Relaxed structures: amorphous SiO2/HfO2 with an oxide layer of 75% Mo and 25% Ac

Each slab has the added oxide between SiO2 below and HfO2 above. Learned potentials melted, quenched and relaxed it. DFT then relaxed only its middle, for up to 12 steps.

A slab (Ac2Hf24Mo6O117Si24), relaxed in r2SCAN:
173
Lattice="10.5 0 0 0 10.5 0 0 0 31" pbc="T T F"
O 1.498 8.148 5.391
O 4.139 8.991 5.52
O 9.318 9.075 5.492
O 3.448 6.298 5.81
O 6.758 9.815 5.76
Si 2.994 7.885 5.993
Si 0.307 8.926 6.182
O 0.81 10.486 6.285
Si 5.265 9.789 6.446
Si 8.231 9.89 6.418
O 5.073 0.924 6.621
O 8.931 0.849 6.81
O 4.364 3.748 6.851
O 0.397 2.699 7.063
Si 3.603 5.219 7.071
Si 0.012 1.104 7.173
Si 4.455 2.186 7.458
O 2.082 4.79 7.502
O 2.825 8.132 7.601
O 10.45 8.149 7.6
O 2.952 1.601 7.656
O 5.263 8.869 7.824
O 8.076 9.159 7.851
Si 1.056 3.74 8.171
O 4.382 6.175 8.179
O 8.307 6.559 8.271
Si 9.045 8.014 8.429
Si 4.171 7.804 8.46
O 0.596 0.721 8.671
O 5.297 2.321 8.857
Si 2.056 1.378 8.989
O 6.665 4.502 8.972
O 10.365 4.466 8.978
O 1.788 2.933 9.393
Si 7.537 5.781 9.476
Si 5.923 3.385 9.862
O 3.99 8.221 9.972
O 9.369 8.16 10.024
O 2.804 0.633 10.181
O 6.534 6.771 10.285
Si 9.998 4.468 10.564
O 8.625 5.329 10.597
O 6.992 2.652 10.808
O 4.737 3.993 10.777
O 9.583 3.012 11.205
O 0.695 5.177 11.369
Si 3.737 8.16 11.555
Si 9.17 8.465 11.603
O 2.571 7.048 11.733
Si 2.968 0.654 11.795
Si 8.152 2.657 11.917
Si 6.54 7.223 11.856
O 9.934 9.858 11.902
O 7.587 8.464 11.956
O 3.486 9.655 12.129
O 3.861 1.938 12.239
Si 4.188 3.545 12.244
Si 1.891 5.689 12.326
O 5.072 7.684 12.298
O 2.89 4.452 12.55
O 1.553 0.794 12.558
O 7.988 1.205 12.654
O 9.795 7.405 12.688
O 6.911 6.013 12.825
O 7.936 3.682 13.143
Si 0.408 10.321 13.118
O 5.32 3.902 13.326
Si 6.733 4.65 13.679
O 1.307 6.196 13.756
O 1.004 8.975 13.834
Si 0.356 7.484 13.918
O 10.046 0.67 14.19
Mo 8.203 0.915 14.519
O 6.166 1.557 14.872
O 6.876 4.913 15.226
O 7.938 9.873 15.225
O 10.26 7.333 15.451
O 0.217 3.529 15.759
O 8.474 1.914 15.899
O 3.103 7.149 16.027
O 3.679 1.574 16.511
Mo 5.466 1.599 16.519
O 0.87 0.396 17.015
O 4.192 4.846 17.017
O 3.313 9.647 17.243
O 6.115 0.204 17.283
Mo 10.43 7.058 17.267
Mo 0.227 3.871 17.392
O 1.299 5.599 17.384
Ac 6.846 5.325 17.461
O 9.414 5.46 17.48
Mo 3.444 6.326 17.464
O 5.892 2.903 17.701
Ac 8.912 0.225 17.828
Mo 2.458 0.492 17.766
O 9.015 8.045 17.842
O 1.255 8.092 17.823
O 1.629 2.845 18.003
O 9.269 2.926 18.027
O 5.065 7.162 18.049
O 2.897 6.49 19.347
O 3.703 1.491 19.378
O 1.961 10.367 19.424
O 7.298 1.552 19.667
O 7.105 4.111 19.746
O 7.222 6.767 19.671
O 0.016 6.877 19.687
O 7.213 9.361 19.679
O 0.045 1.643 19.825
O 0.179 4.157 19.827
O 10.249 9.447 19.753
O 3.655 3.97 19.882
Hf 5.555 8.091 19.895
Hf 5.386 2.767 19.969
Hf 1.732 8.166 19.955
O 3.717 8.872 19.97
Hf 1.871 2.833 20.104
Hf 8.891 2.83 20.171
Hf 8.826 8.003 20.171
Hf 3.552 0.103 21.129
Hf 3.487 5.482 21.237
O 5.231 6.567 21.195
Hf 0.144 0.246 21.295
Hf 7.128 0.209 21.296
O 5.31 1.307 21.338
Hf 7.068 5.433 21.299
Hf 0.125 5.54 21.308
O 1.974 1.407 21.529
O 1.829 6.707 21.53
O 8.863 1.356 21.627
O 8.841 6.589 21.617
O 5.432 4.043 21.703
O 1.844 4.138 21.732
O 8.829 4.112 21.737
O 1.763 9.339 21.716
O 5.491 9.311 21.68
O 8.784 9.306 21.778
O 0.106 5.236 23.394
O 3.606 5.232 23.397
O 7.087 5.235 23.399
O 0.104 10.487 23.399
O 3.589 10.479 23.394
O 7.109 10.481 23.399
O 0.1 2.713 23.597
O 3.598 2.703 23.581
O 7.094 2.708 23.587
O 0.104 7.959 23.586
O 3.602 7.955 23.588
O 7.106 7.959 23.596
Hf 1.852 3.826 23.878
Hf 5.344 3.828 23.882
Hf 8.847 3.824 23.879
Hf 1.853 9.076 23.88
Hf 5.352 9.07 23.878
Hf 8.856 9.078 23.886
Hf 0.1 1.24 24.983
Hf 3.596 1.239 24.975
Hf 7.097 1.242 24.977
Hf 0.104 6.492 24.977
Hf 3.601 6.488 24.981
Hf 7.101 6.488 24.983
O 1.854 5.199 25.349
O 8.849 5.199 25.346
O 5.347 10.448 25.341
O 1.854 2.39 25.406
O 5.344 2.389 25.406
O 8.842 2.389 25.405
O 5.347 5.196 25.36
O 1.851 7.641 25.407
O 5.351 7.638 25.408
O 8.856 7.638 25.409
O 1.848 10.448 25.355
O 8.854 10.45 25.357

A slab (Ac2Hf24Mo6O117Si24), relaxed in r2SCAN:
173
Lattice="10.5 0 0 0 10.5 0 0 0 31" pbc="T T F"
O 9.98 6.447 5.356
O 8.835 9.25 5.377
O 1.002 4.284 5.702
O 8.344 1.584 5.783
Si 9.176 7.733 5.995
O 3.7 4.014 6.12
O 8.813 4.104 6.098
O 4.013 0.08 6.158
O 2.123 1.965 6.223
Si 10.143 5.045 6.197
O 7.734 7.048 6.187
O 5.351 8.254 6.151
Si 8.335 0.041 6.306
O 6.27 3.27 6.368
Si 2.203 3.553 6.528
Si 7.845 2.907 6.619
O 1.362 9.98 6.582
O 6.756 10.362 6.645
O 5.545 5.747 6.738
Si 2.582 0.539 6.81
Si 5.262 9.753 6.774
Si 5.084 4.227 6.936
Si 6.294 7.138 6.868
O 10.095 8.07 7.291
O 9.394 0.018 7.561
Si 0.196 9.522 7.647
O 10.331 5.324 7.799
O 1.98 3.914 8.116
O 7.871 2.614 8.234
O 2.798 0.661 8.41
O 6.611 7.559 8.415
O 4.989 9.603 8.361
O 4.756 4.007 8.506
Si 0.583 4.335 8.846
O 10.26 2.956 9.018
O 0.914 9.46 9.096
Si 5.775 8.599 9.357
Si 8.812 2.549 9.619
Si 2.065 10.473 9.663
Si 4.395 4.022 10.066
O 0.658 5.261 10.119
O 4.675 7.763 10.185
O 6.602 9.565 10.345
O 1.275 1.118 10.425
O 8.796 1.114 10.351
Ac 9.482 6.959 10.432
O 3.402 5.217 10.571
O 3.806 2.645 10.674
O 5.826 4.357 10.73
O 3.05 9.716 10.678
O 8.485 3.625 10.854
O 7.197 6.607 11.192
O 9.57 9.145 11.159
Si 3.911 8.553 11.39
Si 9.109 0.085 11.622
Si 6.259 5.493 11.779
Si 6.219 10.184 11.828
O 5.369 1.047 11.867
Si 1.2 1.454 11.989
Si 3.29 5.887 12.033
O 2.908 7.469 12.036
O 1.02 3.082 12.052
Si 4.072 1.981 12.162
Si 8.637 4.225 12.38
O 9.716 5.444 12.412
O 5.081 9.108 12.384
O 10.336 0.762 12.533
O 7.68 10.478 12.469
O 2.681 1.177 12.606
O 4.865 5.866 12.645
O 7.137 4.645 12.932
O 2.22 5.195 13.022
O 4.393 3.055 13.288
O 9.381 3.344 13.537
Mo 0.648 4.17 13.481
O 1.21 3.259 14.771
O 8.41 7.942 14.765
Ac 5.245 4.429 14.898
O 0.352 5.718 14.922
O 2.994 6.372 15.554
O 6.437 2.24 15.756
O 0.716 8.197 16.034
O 6.559 6.339 16.128
Mo 1.398 6.432 16.139
Mo 7.572 7.968 16.23
O 6.41 9.187 16.156
O 3.818 3.674 16.968
O 1.373 4.831 17.191
O 8.977 9.079 17.238
O 6.556 4.232 17.421
Mo 6.572 2.348 17.478
Si 6.518 5.833 17.845
Mo 0.149 8.751 17.77
O 8.083 1.624 18.021
O 7.929 6.766 18.001
O 1.103 10.116 18.006
O 5.155 1.48 18.07
Mo 2.55 3.777 18.128
O 5.031 6.437 18.128
O 1.164 7.105 18.054
O 1.575 2.322 18.159
O 2.675 5.213 19.49
O 6.708 5.467 19.65
O 10.136 8.188 19.643
O 3.402 2.942 19.746
O 6.569 2.799 19.836
O 9.999 0.305 19.885
O 3.057 0.378 19.936
O 10.052 5.635 19.925
O 6.598 0.282 19.975
O 10.034 2.793 19.991
O 3.08 7.88 19.991
O 6.553 7.991 20.014
Hf 1.205 1.387 20.111
Hf 8.316 6.723 20.136
Hf 4.859 6.85 20.076
Hf 4.856 1.391 20.195
Hf 8.313 1.464 20.213
Hf 1.298 6.696 20.169
Hf 6.552 4.114 21.344
Hf 3.063 4.094 21.409
Hf 10.036 4.176 21.397
O 4.758 5.271 21.362
Hf 3.071 9.386 21.409
Hf 10.045 9.412 21.43
Hf 6.567 9.397 21.453
O 8.243 5.271 21.611
O 1.286 10.475 21.642
O 8.339 0.025 21.736
O 1.444 2.677 21.738
O 1.369 5.249 21.655
O 4.806 10.487 21.694
O 4.827 2.729 21.848
O 8.248 2.752 21.847
O 1.219 7.955 21.813
O 8.441 7.97 21.788
O 4.819 8.007 21.889
O 3.065 3.862 23.512
O 6.57 3.867 23.515
O 10.067 3.864 23.509
O 3.08 9.116 23.52
O 6.576 9.118 23.525
O 10.071 9.113 23.522
O 3.071 1.34 23.71
O 6.572 1.343 23.716
O 10.072 1.339 23.703
O 3.071 6.593 23.707
O 6.571 6.594 23.714
O 10.072 6.592 23.708
Hf 1.32 2.458 23.994
Hf 4.82 2.458 24.001
Hf 8.323 2.458 23.997
Hf 1.322 7.709 24.002
Hf 4.823 7.71 24.006
Hf 8.323 7.712 24.007
Hf 3.068 5.123 25.094
Hf 6.57 5.123 25.099
Hf 10.069 5.122 25.092
Hf 3.073 10.374 25.101
Hf 6.573 10.376 25.106
Hf 10.074 10.376 25.099
O 1.32 1.026 25.525
O 4.82 1.026 25.53
O 8.326 1.027 25.527
O 1.318 3.833 25.462
O 4.819 3.833 25.468
O 8.32 3.834 25.466
O 1.32 6.272 25.523
O 4.817 6.272 25.53
O 8.322 6.273 25.527
O 1.325 9.084 25.471
O 4.823 9.086 25.476
O 8.323 9.085 25.479

A slab (Ac2Hf24Mo6O117Si24), relaxed in r2SCAN:
173
Lattice="10.5 0 0 0 10.5 0 0 0 31" pbc="T T F"
O 6.786 10.088 5.427
O 9.535 0.22 5.632
O 4.285 0.281 5.62
O 1.712 0.873 5.555
O 4.627 8.132 5.686
O 4.343 5.45 5.934
O 7.779 2.079 5.986
O 3.583 2.873 5.979
O 2.183 6.984 6.001
Si 5.308 9.598 6.037
Si 8.001 0.454 6.165
Si 3.167 1.306 6.188
O 9.868 6.897 6.311
Si 0.483 0.132 6.367
Si 3.774 6.914 6.398
O 8.024 4.979 6.578
O 0.832 9.074 6.64
Si 4.42 4.039 6.761
Si 0.841 7.464 6.789
Si 7.532 3.424 6.91
O 5.934 3.531 6.968
Si 8.569 6.41 7.2
O 7.524 7.674 7.442
O 5.565 9.463 7.634
O 7.997 10.326 7.694
O 0.487 0.898 7.813
O 3.092 1.121 7.793
O 3.866 6.94 8.042
Si 7.041 9.083 8.196
O 8.294 2.97 8.261
O 3.903 4.361 8.276
O 1.005 6.893 8.313
O 9.058 6.115 8.711
Si 1.804 0.98 8.758
Si 3.947 5.738 9.149
O 1.971 10.097 9.59
Si 8.053 2.428 9.78
O 6.73 8.963 9.771
O 8.688 0.926 9.889
O 6.452 2.771 9.909
Si 1.503 6.923 9.929
O 9.396 8.713 9.879
O 2.609 5.732 10.02
O 1.519 1.867 10.104
Si 9.262 7.042 10.056
O 5.14 5.242 10.193
O 0.126 6.472 10.688
Si 9.212 10.129 10.74
Si 5.542 3.772 10.828
O 2.131 8.03 10.888
Si 1.585 0.419 10.951
O 5.473 0.394 11.105
O 8.681 3.115 11.139
O 8.093 6.787 11.147
Si 6.476 9.613 11.236
O 4.338 2.773 11.363
O 0.127 10.477 11.513
O 7.978 9.938 11.794
O 2.863 0.536 11.95
Si 4.358 1.244 11.915
O 6.466 4.144 12.107
O 5.755 8.64 12.286
Si 7.99 3.722 12.478
Si 8.255 6.508 12.743
O 8.831 5.016 12.946
Ac 2.747 7.721 13.183
O 9.226 7.606 13.436
O 4.76 1.165 13.511
O 6.82 6.622 13.486
O 3.116 5.41 13.734
O 7.809 2.807 13.832
Si 6.089 8.052 13.808
O 4.686 7.973 14.491
O 7.248 8.946 14.564
O 2.673 10.187 14.692
Si 8.762 8.416 14.802
Mo 3.637 1.046 15.008
O 2.551 2.445 15.055
O 5.026 3.324 15.181
O 9.981 9.438 15.167
Hf 3.186 4.47 15.309
O 1.527 7.522 15.312
Mo 6.823 3.289 15.391
O 1.264 4.826 15.996
O 7.245 4.806 16.021
O 9.011 7.475 16.117
Mo 0.353 8.177 16.403
O 4.466 0.789 16.558
O 4.262 5.585 16.643
O 7.149 2.231 16.709
O 5.552 8.137 17.156
O 1.102 9.333 17.421
Mo 0.708 4.893 17.71
O 0.442 6.749 17.698
O 9.739 4.001 17.848
Mo 4.769 6.826 17.869
O 2.208 0.899 18.181
O 2.134 3.932 18.245
O 3.25 7.446 18.548
O 9.909 0.346 18.566
Hf 4.198 0.754 18.674
Ac 7.385 3.664 19.076
O 5.968 6.14 19.09
Mo 0.93 0.239 19.271
O 6.023 1.333 19.38
O 0.855 5.407 19.83
O 3.823 9.769 19.79
O 0.828 2.125 19.939
O 1.056 8.877 19.92
O 3.644 2.229 19.956
O 8.539 5.654 20.015
O 8.543 1.912 20.148
O 8.727 8.938 20.123
O 6.236 8.995 20.108
O 3.388 5.419 20.235
Hf 2.077 7.104 20.303
Hf 7.473 0.159 20.418
Hf 2.165 3.675 20.371
Hf 7.421 7.323 20.416
O 5.877 3.78 21.139
O 0.555 0.244 21.27
Hf 9.892 5.419 21.548
Hf 4.719 9.192 21.537
Hf 4.806 1.984 21.629
Hf 9.96 2.087 21.569
Hf 4.809 5.38 21.621
Hf 10.113 8.935 21.59
O 5.934 7.034 21.708
O 0.644 7.135 21.743
O 6.071 0.374 21.846
O 0.711 3.795 21.788
O 3.366 7.518 21.836
O 8.718 0.205 22.084
O 3.557 0.334 22.12
O 3.452 3.672 22.097
O 8.716 3.785 22.067
O 8.64 7.256 22.071
O 4.6 2.026 23.709
O 9.851 2.022 23.705
O 4.601 5.525 23.707
O 9.85 5.521 23.705
O 4.6 9.023 23.708
O 9.85 9.021 23.706
O 2.072 2.022 23.904
O 7.323 2.021 23.902
O 2.072 5.524 23.902
O 7.321 5.521 23.901
O 2.072 9.024 23.903
O 7.321 9.022 23.901
Hf 3.184 0.273 24.192
Hf 8.435 0.272 24.188
Hf 3.185 3.775 24.192
Hf 8.436 3.772 24.188
Hf 3.186 7.274 24.19
Hf 8.435 7.272 24.188
Hf 0.598 2.021 25.291
Hf 5.85 2.022 25.293
Hf 0.597 5.521 25.291
Hf 5.848 5.521 25.291
Hf 0.599 9.021 25.292
Hf 5.849 9.021 25.292
O 1.743 0.271 25.715
O 4.551 0.275 25.666
O 6.993 0.271 25.714
O 9.8 0.275 25.663
O 1.742 3.772 25.713
O 4.551 3.778 25.667
O 6.993 3.771 25.713
O 9.801 3.773 25.664
O 1.743 7.272 25.715
O 4.552 7.275 25.666
O 6.994 7.271 25.711
O 9.801 7.272 25.663

A slab (Ac2Hf24Mo6O117Si24), relaxed in r2SCAN:
173
Lattice="10.5 0 0 0 10.5 0 0 0 30" pbc="T T F"
O 10.209 9.089 5.017
O 7.659 10.104 5.007
O 9.969 1.146 5.104
O 5.818 1.536 5.122
O 5.078 9.391 5.082
O 4.571 6.675 5.198
O 2.568 8.235 5.217
O 1.618 2.688 5.367
Si 9.177 10.267 5.537
Si 6.171 0 5.583
O 4.926 4.071 5.568
O 2.42 5.132 5.608
Si 4.148 8.184 5.671
Si 1.2 8.951 5.731
O 1.77 10.483 5.743
O 7.561 3.459 5.756
Si 0.911 1.338 5.873
Si 6.017 2.934 5.961
Si 4.015 5.354 5.986
Si 1.333 4.062 6.202
O 10.188 4.301 6.208
Si 8.727 3.839 6.846
O 0.701 8.116 7.035
O 6.209 0.022 7.213
O 9.097 10.41 7.177
O 4.386 8.223 7.294
O 0.667 1.459 7.473
O 5.759 2.565 7.532
O 4.184 5.686 7.595
O 1.819 3.884 7.723
O 8.077 5.046 7.707
O 8.884 2.545 7.819
Si 9.695 1.157 8.063
Si 5.887 1.155 8.322
Si 4.749 7.035 8.354
O 1.749 6.347 8.577
O 6.361 6.863 8.564
Si 0.97 7.788 8.57
Si 1.813 4.806 8.993
Si 7.263 5.612 9.012
O 4.509 0.765 9.085
O 1.922 8.814 9.365
O 6.968 1.416 9.496
O 10.22 7.444 9.547
O 9.825 0.84 9.642
O 6.193 4.6 9.726
O 0.514 4.248 9.789
O 4.175 7.487 9.777
O 3.101 4.418 9.873
O 8.246 6.071 10.203
Si 3.001 8.361 10.523
Si 4.118 0.718 10.658
Si 9.567 6.712 10.863
O 3.059 1.919 10.962
Si 6.832 1.689 11.102
O 3.56 9.786 11.068
Si 9.66 1.108 11.234
Si 3.124 3.511 11.206
Si 0.347 4.054 11.386
Si 6.009 4.497 11.351
O 5.438 1.017 11.559
O 10.158 2.609 11.645
O 8.126 0.991 11.705
O 6.928 3.199 11.664
O 10.176 5.468 11.775
O 2.594 7.448 11.76
O 4.49 4.003 11.903
O 9.487 7.859 11.985
O 1.834 3.963 12.1
O 6.128 5.862 12.133
O 10.277 10.381 12.095
Si 9.511 9.172 12.904
Ac 4.157 6.443 13.23
O 7.855 9.349 13.152
O 5.114 9.245 13.768
Mo 6.635 8.827 14.408
O 10.042 9.167 14.404
O 7.939 3.997 14.578
O 6.468 7.132 14.637
O 3.022 8.186 14.904
O 4.068 4.346 14.997
O 9.6 6.46 15.373
O 6.827 1.666 15.518
Mo 7.951 2.988 15.922
O 7.067 9.567 16.041
O 1.765 10.447 16.147
O 9.754 2.47 16.199
Mo 2.813 9.073 16.344
O 2.065 2.782 16.416
Mo 3.687 3.505 16.46
Ac 9.765 10.054 16.496
O 1.185 5.244 16.669
O 0.998 8.047 16.71
O 4.4 9.841 16.712
O 4.762 2.169 16.825
Mo 10.412 6.581 16.823
Hf 6.053 0.529 17.315
O 7.47 3.981 17.334
Hf 0.434 3.51 17.497
O 7.991 1.021 17.659
O 3.809 4.666 17.833
O 9.125 7.677 17.804
O 3.217 7.924 17.921
O 9.731 5.122 18.062
O 6.701 9.54 19.021
O 9.755 2.632 19.066
O 5.557 1.15 19.234
O 1.672 3.343 19.153
O 1.454 9.463 19.231
Hf 8.194 4.55 19.326
O 7.148 6.303 19.357
O 1.512 6.456 19.391
O 9.355 9.915 19.426
Hf 8.104 8.198 19.461
Hf 8.29 1.203 19.63
Mo 2.661 8.163 19.607
O 7.213 2.921 19.68
Hf 2.939 4.898 19.666
O 3.93 6.672 20.217
O 3.901 9.18 20.312
O 4.577 4.299 20.599
Hf 0.512 2.781 20.827
O 9.706 4.659 20.755
Hf 5.596 10.136 20.802
Hf 5.6 2.605 20.907
Hf 5.806 6.216 20.927
O 9.55 7.843 20.877
Hf 0.327 9.995 20.917
Hf 0.288 6.317 21.019
O 9.697 1.215 21.157
O 1.626 1.074 21.265
O 6.702 8.095 21.256
O 7.112 0.967 21.371
O 1.762 4.61 21.387
O 7.009 4.678 21.4
O 1.658 8.094 21.381
O 4.469 1.123 21.47
O 0.574 2.837 23.013
O 5.825 2.84 23.017
O 0.579 6.34 23.015
O 5.828 6.338 23.016
O 0.577 9.842 23.016
O 5.828 9.841 23.017
O 3.103 2.839 23.215
O 8.353 2.838 23.212
O 3.106 6.338 23.213
O 8.356 6.339 23.21
O 3.106 9.839 23.213
O 8.354 9.839 23.22
Hf 1.992 1.088 23.498
Hf 7.242 1.089 23.502
Hf 1.992 4.589 23.5
Hf 7.242 4.589 23.499
Hf 1.994 8.089 23.499
Hf 7.243 8.088 23.501
Hf 4.577 2.838 24.604
Hf 9.829 2.837 24.6
Hf 4.58 6.337 24.603
Hf 9.828 6.337 24.601
Hf 4.579 9.839 24.602
Hf 9.832 9.838 24.604
O 0.627 1.09 24.973
O 3.434 1.089 25.026
O 5.876 1.09 24.975
O 8.686 1.091 25.028
O 0.624 4.588 24.97
O 3.433 4.589 25.028
O 5.875 4.588 24.973
O 8.684 4.589 25.023
O 0.626 8.09 24.971
O 3.436 8.089 25.025
O 5.876 8.087 24.973
O 8.685 8.086 25.027

A slab (Ac2Hf24Mo6O117Si24), relaxed in r2SCAN:
173
Lattice="10.5 0 0 0 10.5 0 0 0 31" pbc="T T F"
O 7.376 3.233 5.224
O 6.539 0.26 5.632
Si 7.037 1.801 6.009
O 9.09 5.178 6.124
O 6.461 5.6 6.178
Si 7.638 4.477 6.265
O 8.537 1.467 6.537
O 4.227 7.091 6.638
O 10.352 9.984 6.593
O 5.668 2.308 6.749
O 6.605 8.215 6.696
O 0.634 2.072 6.817
Si 6.073 9.755 6.848
O 10.481 7.232 6.852
Si 5.798 6.813 7.007
O 4.453 9.65 6.985
Si 9.944 0.983 7.123
O 2.06 8.692 7.119
O 3.15 3.108 7.214
O 0.946 4.693 7.226
Si 10.15 5.696 7.249
Si 0.469 8.68 7.369
Si 3.575 8.362 7.455
Si 1.544 3.213 7.555
O 7.687 3.846 7.763
Si 4.573 2.698 7.875
O 6.627 10.364 8.264
O 5.784 6.479 8.614
O 9.738 0.863 8.724
O 9.519 5.755 8.743
O 4.537 1.378 8.831
O 5.279 3.87 8.789
O 3.736 7.984 9.044
O 0.088 8.867 8.951
O 1.504 2.949 9.143
Si 6.876 3.673 9.147
Si 5.978 0.838 9.396
O 6.959 2.119 9.694
Si 0.051 10.32 9.705
Si 4.726 6.938 9.754
O 1.557 0.427 9.908
O 7.479 4.784 10.165
Si 8.992 5.419 10.222
O 3.843 5.718 10.343
Si 1.87 1.94 10.402
O 5.45 10.435 10.622
O 9.847 4.22 10.854
O 5.466 7.696 10.951
O 7.572 9.2 11.043
O 3.341 2.102 11.094
O 9.211 6.728 11.169
O 9.935 10.184 11.182
Si 5.994 9.148 11.438
O 0.842 2.286 11.626
O 1.754 4.718 11.726
Si 3.272 5.27 11.775
Si 0.43 3.806 11.955
Si 8.638 9.829 12.062
Si 4.162 2.532 12.435
O 4.247 4.154 12.421
O 5.669 1.949 12.542
O 3.195 6.598 12.723
O 8.066 0.67 12.781
Si 9.388 7.047 12.761
O 5.738 9.263 13
O 8.952 8.585 13.101
O 7.766 3.273 13.328
O 0.412 6.891 13.325
Si 7.061 1.808 13.378
O 10.275 3.994 13.43
O 8.441 5.923 13.478
O 3.345 2.058 13.766
Si 8.77 4.379 13.954
Mo 2.055 6.549 14.234
O 1.793 10.261 14.309
O 2.39 4.972 14.704
O 6.749 1.407 14.92
Mo 2.855 0.819 15.081
O 3.014 7.717 15.101
Ac 5.537 8.317 15.067
O 8.598 4.431 15.547
O 4.22 10.336 15.687
O 4.834 5.848 15.931
O 0.869 6.513 16.071
O 4.723 2.425 16.341
O 2.034 1.342 16.556
Mo 6.13 1.553 16.718
O 6.908 9.961 16.671
O 7.502 7.009 16.802
O 7.219 2.796 17.283
Hf 7.931 5.067 17.253
Mo 4.517 6.213 17.586
O 4.805 7.916 17.551
O 9.875 8.134 17.594
Mo 0.848 7.179 17.68
O 2.023 8.447 17.66
Hf 7.94 8.735 17.744
O 2.766 5.762 18.014
O 9.614 5.408 18.139
O 6.001 5.234 18.217
O 5.407 0.886 18.396
O 9.223 10.347 18.512
Ac 2.667 0.253 18.733
O 0.49 1.544 19.577
O 0.878 6.727 19.63
O 7.269 8.915 19.615
O 7.87 3.97 19.922
O 7.823 6.465 19.947
O 4.418 6.595 19.867
O 4.294 4.087 19.985
O 0.907 4.199 20.004
O 0.77 9.522 19.98
O 4.332 9.478 19.997
Hf 6.076 0.022 20.132
Mo 9.817 0.275 20.116
Hf 2.626 5.38 20.159
Hf 9.592 5.352 20.205
O 7.957 0.953 20.262
Hf 6.104 5.358 20.34
O 2.703 1.706 20.941
O 5.865 1.639 21.324
Hf 7.869 2.652 21.435
Hf 0.933 2.751 21.376
Hf 7.789 7.926 21.42
Hf 0.904 8.099 21.429
Hf 4.276 8.075 21.429
Hf 4.256 2.813 21.499
O 2.539 6.817 21.554
O 9.67 6.902 21.58
O 9.745 1.584 21.672
O 6.064 6.849 21.742
O 9.456 9.459 21.684
O 2.573 4.121 21.939
O 6.131 4.076 21.927
O 9.57 4.082 21.876
O 6.137 9.379 21.904
O 2.565 9.266 21.976
O 0.835 2.958 23.557
O 4.329 2.959 23.556
O 7.832 2.964 23.551
O 0.83 8.21 23.554
O 4.338 8.211 23.552
O 7.829 8.212 23.554
O 4.335 0.235 23.747
O 7.832 0.24 23.738
O 0.835 5.484 23.749
O 4.332 5.486 23.745
O 7.832 5.487 23.747
O 0.831 0.234 23.754
Hf 2.583 4.37 24.041
Hf 6.081 4.371 24.037
Hf 9.582 4.373 24.037
Hf 2.582 9.622 24.037
Hf 6.084 9.619 24.036
Hf 9.58 9.622 24.038
Hf 0.832 1.707 25.141
Hf 4.334 1.704 25.139
Hf 7.832 1.706 25.133
Hf 0.832 6.956 25.137
Hf 4.334 6.956 25.137
Hf 7.831 6.956 25.138
O 2.582 2.997 25.515
O 6.081 2.997 25.507
O 9.581 2.999 25.508
O 2.582 8.249 25.506
O 6.081 8.248 25.512
O 9.577 8.249 25.509
O 2.584 0.557 25.564
O 6.087 0.555 25.561
O 9.577 0.558 25.564
O 2.584 5.808 25.565
O 6.081 5.805 25.564
O 9.582 5.808 25.563
